Relaxed structures: C2/m CuAl(10-1) on I4/mmm La2BiO2(103)

2 cells of CuAl(10-1) on 2 of La2BiO2(103), with [010] along [010]; the film is strained by −0.1% and −4.8% in the plane and +1.9% along its normal. The learned potential PET-MAD placed the film on the substrate, for up to three pairs of terminations. DFT then relaxed up to 6 Å on each side of the interface, with the rest of the substrate held and the rest of the film rigid, and the same atoms of each slab alone.

The interface (40 Al, 8 Bi, 40 Cu, 16 La and 16 O atoms), relaxed in r2SCAN+rVV10:
120
Lattice="4.0578 0 0 0 18.6501 0 0 0 38.4" pbc="T T F"
O 4.054 3.772 6.547
O 2.025 13.097 6.547
La 2.023 4.711 7.202
La 4.052 14.036 7.202
La 4.051 1.605 7.424
La 2.022 10.931 7.424
Bi 4.05 7.672 7.621
Bi 2.021 16.997 7.621
O 2.024 2.516 8.082
O 4.053 11.841 8.082
O 4.055 1.395 9.695
O 2.026 10.72 9.695
Bi 4.052 5.486 10.185
Bi 2.023 14.811 10.185
La 2.024 2.298 10.522
La 2.024 8.441 10.462
La 4.053 11.623 10.522
La 4.053 17.766 10.462
O 2.027 0.076 11.234
O 4.056 9.401 11.234
O 1.958 8.028 12.771
O 0.067 17.353 12.77
Bi 3.923 2.871 13.286
Bi 2.16 12.197 13.285
La 1.863 5.777 13.55
La 0.164 15.102 13.549
La 3.996 8.969 13.569
La 2.087 18.294 13.569
O 3.897 6.703 14.352
O 2.188 16.029 14.352
O 1.735 5.299 15.86
O 0.294 14.624 15.86
La 1.581 2.931 16.275
La 0.45 12.255 16.274
Bi 2.111 9.193 16.416
Bi 3.976 18.518 16.416
La 3.792 6.199 16.701
La 2.295 15.523 16.7
O 3.607 3.799 17.117
O 2.482 13.123 17.117
Cu 3.197 1.062 18.617
Cu 2.9 10.387 18.616
Al 3.312 3.536 18.885
Al 2.782 12.861 18.885
Al 0.891 9.181 19.004
Al 1.149 18.505 18.999
Cu 1.248 2.225 19.56
Cu 0.789 11.551 19.561
Cu 1.232 4.631 19.726
Cu 0.805 13.956 19.726
Cu 1.113 7.019 19.841
Cu 0.924 16.345 19.841
Al 3.181 5.813 20.405
Al 2.914 15.139 20.405
Cu 3.085 8.336 20.499
Cu 3.011 17.662 20.499
Al 3.247 1.428 20.969
Al 2.848 10.753 20.968
Al 1.115 3.183 21.76
Al 0.923 12.509 21.76
Cu 1.084 5.711 21.993
Al 1.051 8.319 22.028
Cu 0.954 15.036 21.993
Al 0.987 17.644 22.027
Cu 3.091 7.024 22.87
Cu 3.005 16.349 22.87
Cu 3.034 0.036 23.034
Al 3.09 4.71 23.008
Cu 3.062 9.361 23.034
Al 3.006 14.035 23.007
Cu 3.074 2.42 23.219
Cu 3.022 11.745 23.218
Al 1.023 1.138 23.884
Al 1.016 10.463 23.884
Cu 1.019 3.705 24.167
Cu 1.019 13.03 24.167
Al 1.019 6.198 24.375
Al 1.019 15.523 24.375
Al 3.05 7.945 25.177
Al 3.05 17.27 25.177
Cu 3.048 1.117 25.386
Cu 3.048 10.442 25.386
Al 3.047 3.653 25.652
Al 3.047 12.978 25.652
Cu 1.018 2.359 26.406
Cu 1.018 11.684 26.406
Al 1.02 0.082 26.5
Cu 1.017 4.743 26.5
Al 1.02 9.407 26.5
Cu 1.017 14.068 26.5
Cu 1.02 7.116 26.641
Cu 1.02 16.441 26.641
Al 3.048 5.798 27.401
Al 3.048 15.123 27.401
Cu 3.048 8.406 27.557
Cu 3.048 17.731 27.557
Al 3.048 1.6 27.837
Al 3.048 10.926 27.837
Al 1.02 3.325 28.643
Al 1.02 12.65 28.643
Cu 1.017 5.769 28.873
Cu 1.017 15.094 28.873
Al 1.018 8.32 29.119
Al 1.018 17.645 29.119
Cu 3.046 7.039 29.652
Cu 3.046 16.364 29.652
Cu 3.047 0.141 29.889
Cu 3.047 9.466 29.889
Cu 3.048 2.506 30.106
Cu 3.048 11.831 30.106
Al 3.048 4.826 30.333
Al 3.048 14.151 30.333
Al 1.018 1.247 30.751
Al 1.018 10.572 30.751
Cu 1.019 3.765 31.046
Cu 1.019 13.09 31.046
Al 1.022 6.333 31.378
Al 1.022 15.658 31.378
Al 3.058 8.105 31.875
Al 3.058 17.43 31.875

The strained slab of C2/m CuAl(10-1) alone (40 Al and 40 Cu atoms), relaxed in r2SCAN+rVV10:
80
Lattice="4.0578 0 0 0 18.6501 0 0 0 26.88" pbc="T T F"
Cu 3.051 1.045 6.859
Cu 3.051 10.37 6.859
Al 3.051 3.512 7.149
Al 3.051 12.837 7.149
Cu 1.022 2.271 7.62
Al 1.022 9.263 7.561
Cu 1.022 11.596 7.62
Al 1.022 18.588 7.561
Cu 1.022 4.637 7.87
Cu 1.022 13.962 7.87
Cu 1.022 7.019 8.117
Cu 1.022 16.344 8.117
Al 3.051 5.821 8.576
Al 3.051 15.146 8.576
Cu 3.051 8.322 8.697
Cu 3.051 17.647 8.697
Al 3.051 1.393 9.194
Al 3.051 10.718 9.194
Al 1.022 3.16 9.91
Al 1.022 12.486 9.91
Cu 1.022 5.664 10.175
Cu 1.022 14.989 10.175
Al 1.022 8.292 10.287
Al 1.022 17.617 10.287
Cu 3.051 6.989 11.066
Cu 3.051 16.314 11.066
Al 3.051 4.676 11.183
Al 3.051 14.001 11.183
Cu 3.051 0.008 11.266
Cu 3.051 9.333 11.266
Cu 3.051 2.394 11.401
Cu 3.051 11.719 11.401
Al 1.022 1.124 12.072
Al 1.022 10.449 12.072
Cu 1.022 3.671 12.355
Cu 1.022 12.996 12.355
Al 1.022 6.165 12.562
Al 1.022 15.49 12.562
Al 3.053 7.911 13.364
Al 3.053 17.236 13.364
Cu 3.051 1.084 13.573
Cu 3.051 10.409 13.573
Al 3.05 3.619 13.84
Al 3.05 12.944 13.84
Cu 1.021 2.326 14.594
Cu 1.021 11.651 14.594
Al 1.023 0.049 14.688
Cu 1.02 4.71 14.688
Al 1.023 9.374 14.688
Cu 1.02 14.035 14.688
Cu 1.022 7.083 14.829
Cu 1.022 16.408 14.829
Al 3.051 5.764 15.589
Al 3.051 15.089 15.589
Cu 3.051 8.372 15.744
Cu 3.051 17.697 15.744
Al 3.051 1.567 16.024
Al 3.051 10.892 16.024
Al 1.023 3.292 16.831
Al 1.023 12.617 16.831
Cu 1.02 5.735 17.061
Cu 1.02 15.06 17.061
Al 1.021 8.287 17.307
Al 1.021 17.612 17.307
Cu 3.048 7.005 17.84
Cu 3.048 16.33 17.84
Cu 3.05 0.107 18.077
Cu 3.05 9.432 18.077
Cu 3.051 2.473 18.294
Cu 3.051 11.798 18.294
Al 3.051 4.793 18.52
Al 3.051 14.118 18.52
Al 1.021 1.213 18.939
Al 1.021 10.538 18.939
Cu 1.022 3.731 19.233
Cu 1.022 13.056 19.233
Al 1.025 6.3 19.566
Al 1.025 15.625 19.566
Al 3.06 8.071 20.062
Al 3.06 17.396 20.062

The interface (40 Al, 8 Bi, 40 Cu, 16 La and 16 O atoms), relaxed in r2SCAN+rVV10:
120
Lattice="4.0578 0 0 0 18.6501 0 0 0 38.4" pbc="T T F"
O 4.054 3.772 6.655
O 2.025 13.097 6.655
La 2.023 4.711 7.31
La 4.052 14.036 7.31
La 4.051 1.605 7.532
La 2.022 10.931 7.532
Bi 4.05 7.672 7.729
Bi 2.021 16.997 7.729
O 2.024 2.516 8.19
O 4.053 11.841 8.19
O 4.055 1.395 9.804
O 2.026 10.72 9.804
Bi 4.052 5.486 10.294
Bi 2.023 14.811 10.294
La 2.024 2.298 10.63
La 2.024 8.441 10.57
La 4.053 11.623 10.63
La 4.053 17.766 10.57
O 2.027 0.076 11.343
O 4.056 9.401 11.343
O 2.005 7.99 12.868
O 0.019 17.315 12.868
La 1.942 5.684 13.528
La 0.083 15.01 13.528
Bi 3.944 2.706 13.573
Bi 2.138 12.031 13.573
La 4.052 8.94 13.656
La 2.03 18.266 13.656
O 3.978 6.633 14.347
O 2.106 15.958 14.347
O 1.853 5.228 15.873
O 0.173 14.554 15.873
La 1.633 2.927 16.549
La 3.927 6.146 16.619
La 0.395 12.253 16.55
La 2.157 15.471 16.62
Bi 3.705 0.028 16.653
Bi 2.382 9.354 16.654
O 3.639 3.906 17.445
O 2.447 13.232 17.446
Al 2.914 7.992 18.995
Al 3.176 17.316 18.995
Cu 3.222 1.243 19.075
Cu 2.867 10.569 19.076
Al 3.295 3.768 19.226
Al 2.792 13.093 19.226
Cu 1.245 2.551 20.024
Cu 0.786 11.876 20.024
Al 1.156 0.246 20.055
Al 0.875 9.572 20.055
Cu 1.155 4.884 20.212
Cu 0.876 14.209 20.212
Cu 0.961 7.264 20.253
Cu 1.07 16.589 20.254
Al 3.093 6.007 20.954
Al 2.995 15.332 20.955
Cu 2.968 8.606 21.325
Cu 3.121 17.931 21.325
Al 3.201 1.76 21.485
Al 2.888 11.085 21.485
Al 1.105 3.46 22.305
Al 0.926 12.785 22.305
Cu 1.039 6.004 22.504
Cu 0.992 15.329 22.505
Al 0.977 8.546 22.761
Al 1.054 17.871 22.761
Cu 3.033 7.275 23.519
Cu 3.056 16.6 23.519
Cu 3.065 0.324 23.633
Al 3.066 4.98 23.58
Cu 3.024 9.649 23.633
Al 3.022 14.305 23.58
Cu 3.068 2.697 23.765
Cu 3.022 12.022 23.765
Al 1.016 1.439 24.488
Al 1.016 10.764 24.488
Cu 1.015 3.973 24.75
Cu 1.015 13.298 24.75
Al 1.015 6.467 24.958
Al 1.015 15.792 24.958
Al 3.046 8.214 25.76
Al 3.046 17.539 25.76
Cu 3.045 1.386 25.969
Cu 3.045 10.711 25.969
Al 3.044 3.922 26.235
Al 3.044 13.247 26.235
Cu 1.014 2.642 26.918
Cu 1.014 11.967 26.918
Al 1.017 0.363 27.124
Cu 1.014 5.022 27.059
Al 1.017 9.688 27.124
Cu 1.014 14.348 27.059
Cu 1.017 7.399 27.197
Cu 1.017 16.724 27.197
Al 3.044 6.089 27.963
Al 3.044 15.414 27.963
Cu 3.045 8.645 28.18
Cu 3.045 17.97 28.18
Al 3.044 1.871 28.407
Al 3.044 11.196 28.407
Al 1.017 3.622 29.172
Al 1.017 12.947 29.172
Cu 1.015 6.055 29.375
Cu 1.015 15.38 29.375
Al 1.016 8.564 29.746
Al 1.016 17.89 29.746
Cu 3.044 7.343 30.414
Cu 3.044 16.669 30.414
Cu 3.044 0.406 30.458
Cu 3.044 9.731 30.458
Cu 3.045 2.771 30.678
Cu 3.045 12.096 30.678
Al 3.045 5.084 30.827
Al 3.045 14.409 30.827
Al 1.016 1.553 31.19
Al 1.016 10.878 31.19
Cu 1.016 4.033 31.587
Cu 1.016 13.358 31.587
Al 1.014 6.589 31.783
Al 1.014 15.914 31.783

The strained slab of C2/m CuAl(10-1) alone (40 Al and 40 Cu atoms), relaxed in r2SCAN+rVV10:
80
Lattice="4.0578 0 0 0 18.6501 0 0 0 25.92" pbc="T T F"
Al 3.047 7.993 6.482
Al 3.047 17.318 6.482
Cu 3.047 1.234 6.686
Cu 3.047 10.559 6.686
Al 3.047 3.715 7.066
Al 3.047 13.04 7.066
Al 1.018 0.187 7.454
Al 1.018 9.512 7.454
Cu 1.018 2.507 7.611
Cu 1.018 11.832 7.611
Cu 1.018 4.875 7.804
Cu 1.018 14.2 7.804
Cu 1.018 7.264 7.908
Cu 1.018 16.589 7.908
Al 3.047 6.049 8.551
Al 3.047 15.374 8.55
Cu 3.047 8.557 8.926
Cu 3.047 17.882 8.926
Al 3.047 1.656 9.109
Al 3.047 10.981 9.109
Al 1.018 3.412 9.886
Al 1.018 12.737 9.886
Cu 1.018 5.963 10.124
Cu 1.018 15.288 10.123
Al 1.018 8.525 10.319
Al 1.018 17.851 10.319
Cu 3.047 7.238 11.12
Cu 3.047 16.563 11.12
Cu 3.047 0.282 11.249
Al 3.047 4.942 11.175
Cu 3.047 9.607 11.249
Al 3.047 14.267 11.175
Cu 3.047 2.659 11.362
Cu 3.047 11.985 11.362
Al 1.018 1.405 12.085
Al 1.018 10.73 12.085
Cu 1.018 3.939 12.347
Cu 1.018 13.264 12.347
Al 1.018 6.433 12.555
Al 1.018 15.758 12.555
Al 3.049 8.18 13.357
Al 3.049 17.505 13.357
Cu 3.047 1.352 13.566
Cu 3.047 10.677 13.566
Al 3.046 3.888 13.832
Al 3.046 13.213 13.832
Cu 1.017 2.608 14.515
Cu 1.017 11.934 14.515
Al 1.019 0.329 14.721
Cu 1.017 4.989 14.656
Al 1.019 9.654 14.721
Cu 1.017 14.314 14.656
Cu 1.019 7.365 14.794
Cu 1.019 16.69 14.794
Al 3.047 6.055 15.56
Al 3.047 15.38 15.56
Cu 3.047 8.611 15.777
Cu 3.047 17.936 15.777
Al 3.047 1.837 16.003
Al 3.047 11.162 16.003
Al 1.019 3.588 16.769
Al 1.019 12.913 16.769
Cu 1.018 6.021 16.972
Cu 1.018 15.346 16.972
Al 1.018 8.53 17.343
Al 1.018 17.856 17.343
Cu 3.046 7.31 18.011
Cu 3.046 16.635 18.011
Cu 3.046 0.372 18.055
Cu 3.046 9.697 18.055
Cu 3.047 2.737 18.275
Cu 3.047 12.062 18.275
Al 3.047 5.05 18.424
Al 3.047 14.375 18.424
Al 1.018 1.519 18.787
Al 1.018 10.844 18.787
Cu 1.018 3.999 19.184
Cu 1.018 13.325 19.184
Al 1.016 6.556 19.38
Al 1.016 15.88 19.38

The interface (40 Al, 8 Bi, 40 Cu, 16 La and 16 O atoms), relaxed in r2SCAN+rVV10:
120
Lattice="4.0578 0 0 0 18.6501 0 0 0 38.4" pbc="T T F"
O 4.054 3.772 6.574
O 2.025 13.097 6.574
La 2.023 4.711 7.229
La 4.052 14.036 7.229
La 4.051 1.605 7.451
La 2.022 10.931 7.451
Bi 4.05 7.672 7.648
Bi 2.021 16.997 7.648
O 2.024 2.516 8.108
O 4.053 11.841 8.108
O 4.055 1.395 9.722
O 2.026 10.72 9.722
Bi 4.052 5.486 10.212
Bi 2.023 14.811 10.212
La 2.024 2.298 10.549
La 2.024 8.441 10.489
La 4.053 11.623 10.549
La 4.053 17.766 10.489
O 2.027 0.076 11.261
O 4.056 9.401 11.261
O 1.907 8.04 12.816
O 0.119 17.364 12.816
Bi 3.899 2.771 13.322
Bi 2.187 12.097 13.323
La 1.8 5.759 13.49
La 0.23 15.082 13.49
La 3.933 8.954 13.595
La 2.151 18.278 13.595
O 3.826 6.684 14.339
O 2.262 16.008 14.339
O 1.694 5.235 15.787
O 0.34 14.559 15.788
La 1.672 2.898 16.076
La 0.363 12.22 16.077
La 3.704 6.125 16.662
La 2.388 15.449 16.661
Bi 1.643 9.054 16.8
Bi 0.4 18.38 16.807
O 3.643 3.665 17.034
O 2.451 12.99 17.034
Al 3.864 3.335 18.743
Al 2.23 12.664 18.745
Al 1.16 1.178 19.104
Al 0.9 10.495 19.103
Cu 1.099 7.874 19.252
Cu 0.96 17.204 19.256
Al 1.151 5.433 19.738
Al 0.907 14.764 19.746
Al 3.071 8.974 20.282
Al 3.046 18.302 20.281
Cu 3.147 6.694 20.389
Cu 2.969 16.022 20.392
Cu 3.106 1.944 20.601
Cu 3.01 11.269 20.594
Cu 3.12 4.367 20.73
Cu 2.996 13.692 20.727
Al 1.09 3.18 21.454
Al 0.969 12.503 21.454
Cu 1.043 0.656 21.575
Cu 1.016 9.979 21.576
Al 1.073 7.522 21.788
Al 0.986 16.849 21.791
Al 3.087 5.852 22.696
Al 3.031 15.175 22.695
Cu 3.095 3.281 22.938
Cu 3.023 12.605 22.936
Al 3.066 0.727 23.039
Al 3.051 10.052 23.037
Cu 1.046 2.012 23.891
Cu 1.014 11.337 23.891
Al 1.047 4.315 24.005
Cu 1.028 8.973 23.964
Al 1.013 13.639 24.005
Cu 1.033 18.298 23.965
Cu 1.039 6.615 24.115
Cu 1.022 15.94 24.116
Al 3.059 7.878 24.873
Al 3.059 17.203 24.873
Cu 3.059 5.344 25.136
Cu 3.059 14.669 25.136
Al 3.059 2.85 25.343
Al 3.059 12.175 25.343
Al 1.032 1.104 26.145
Al 1.032 10.429 26.145
Cu 1.03 7.931 26.354
Cu 1.03 17.256 26.354
Al 1.029 5.396 26.62
Al 1.029 14.721 26.62
Cu 3.058 6.672 27.282
Cu 3.058 15.996 27.282
Cu 3.058 4.287 27.446
Cu 3.058 13.612 27.446
Al 3.059 8.954 27.497
Al 3.059 18.279 27.497
Cu 3.06 1.931 27.636
Cu 3.06 11.256 27.636
Al 1.031 3.26 28.395
Al 1.031 12.585 28.395
Cu 1.029 0.617 28.495
Cu 1.029 9.942 28.495
Al 1.028 7.424 28.786
Al 1.028 16.749 28.786
Al 3.058 5.673 29.512
Al 3.058 14.998 29.512
Cu 3.059 3.289 29.984
Cu 3.059 12.614 29.984
Al 3.058 0.786 30.118
Al 3.058 10.112 30.118
Cu 1.029 1.985 30.545
Cu 1.029 11.31 30.545
Cu 1.028 8.925 30.796
Cu 1.028 18.25 30.796
Cu 1.03 6.538 31.052
Cu 1.03 15.863 31.052
Al 1.029 4.186 31.231
Al 1.029 13.511 31.231
Al 3.058 7.785 31.493
Al 3.058 17.11 31.493
Cu 3.057 5.342 31.89
Cu 3.057 14.667 31.89

The strained slab of C2/m CuAl(10-1) alone (40 Al and 40 Cu atoms), relaxed in r2SCAN+rVV10:
80
Lattice="4.0578 0 0 0 18.6501 0 0 0 26.88" pbc="T T F"
Al 3.068 3.033 6.783
Al 3.07 12.357 6.783
Al 1.038 1.232 7.307
Al 1.039 10.556 7.307
Cu 1.038 7.989 7.632
Cu 1.038 17.315 7.632
Al 1.037 5.496 7.968
Al 1.037 14.822 7.969
Al 3.068 9.068 8.265
Al 3.067 18.393 8.264
Cu 3.067 6.761 8.598
Cu 3.066 16.086 8.598
Cu 3.066 4.393 8.787
Cu 3.066 13.718 8.787
Cu 3.066 1.941 9.003
Cu 3.066 11.266 9.003
Al 1.037 3.225 9.544
Al 1.037 12.55 9.543
Cu 1.038 0.684 9.83
Cu 1.038 10.009 9.831
Al 1.038 7.584 10.054
Al 1.037 16.909 10.055
Al 3.067 5.842 10.859
Al 3.066 15.167 10.859
Cu 3.066 3.316 11.107
Cu 3.066 12.642 11.107
Al 3.067 0.721 11.297
Al 3.067 10.046 11.298
Cu 1.037 2.028 12.047
Cu 1.037 11.353 12.047
Al 1.037 4.327 12.165
Cu 1.038 8.984 12.194
Al 1.037 13.652 12.165
Cu 1.038 18.309 12.194
Cu 1.038 6.612 12.306
Cu 1.038 15.937 12.307
Al 3.067 7.871 13.041
Al 3.067 17.196 13.041
Cu 3.066 5.337 13.304
Cu 3.066 14.662 13.304
Al 3.066 2.843 13.511
Al 3.066 12.168 13.511
Al 1.039 1.096 14.313
Al 1.039 10.421 14.313
Cu 1.038 7.924 14.522
Cu 1.038 17.249 14.522
Al 1.037 5.388 14.789
Al 1.037 14.713 14.789
Cu 3.065 6.664 15.45
Cu 3.065 15.989 15.45
Cu 3.065 4.28 15.614
Cu 3.065 13.605 15.614
Al 3.067 8.947 15.665
Al 3.067 18.272 15.665
Cu 3.068 1.924 15.804
Cu 3.068 11.249 15.804
Al 1.038 3.253 16.563
Al 1.038 12.578 16.563
Cu 1.037 0.61 16.663
Cu 1.037 9.935 16.663
Al 1.036 7.417 16.954
Al 1.036 16.742 16.954
Al 3.065 5.666 17.68
Al 3.065 14.991 17.68
Cu 3.067 3.282 18.152
Cu 3.067 12.607 18.152
Al 3.066 0.779 18.286
Al 3.066 10.104 18.286
Cu 1.037 1.978 18.713
Cu 1.037 11.303 18.713
Cu 1.036 8.918 18.964
Cu 1.036 18.243 18.964
Cu 1.037 6.531 19.221
Cu 1.037 15.856 19.221
Al 1.036 4.179 19.399
Al 1.036 13.504 19.399
Al 3.065 7.778 19.661
Al 3.065 17.103 19.661
Cu 3.065 5.335 20.058
Cu 3.065 14.66 20.058
